Relaxed crystal structures

La15Cu16InO16S16 (I4mm), relaxed in r2SCAN:
{"group": "I4mm", "cell": {"a": 11.234, "c": 17.045}, "sites": [["In", "2a", 0, 0, 0.206], ["La", "2a", 0, 0, 0.6745], ["La", "4b", 0, 0.5, 0.1758], ["La", "8c", 0.2476, 0.2476, 0.1754], ["La", "8d", 0.2543, 0, 0.3273], ["La", "8d", 0.2485, 0, 0.8239], ["O", "8c", 0.1235, 0.1235, 0.2516], ["O", "16e", 0.3744, 0.1248, 0.2507], ["O", "8c", 0.3746, 0.3746, 0.2488], ["Cu", "8c", 0.1214, 0.1214, 0.0038], ["Cu", "16e", 0.3733, 0.1241, 0.0006], ["Cu", "8c", 0.3743, 0.3743, 0.0005], ["S", "2a", 0, 0, 0.4212], ["S", "2a", 0, 0, 0.92], ["S", "4b", 0, 0.5, 0.4209], ["S", "8c", 0.2503, 0.2503, 0.4208], ["S", "8d", 0.2511, 0, 0.0799], ["S", "8d", 0.2507, 0, 0.5789]]}
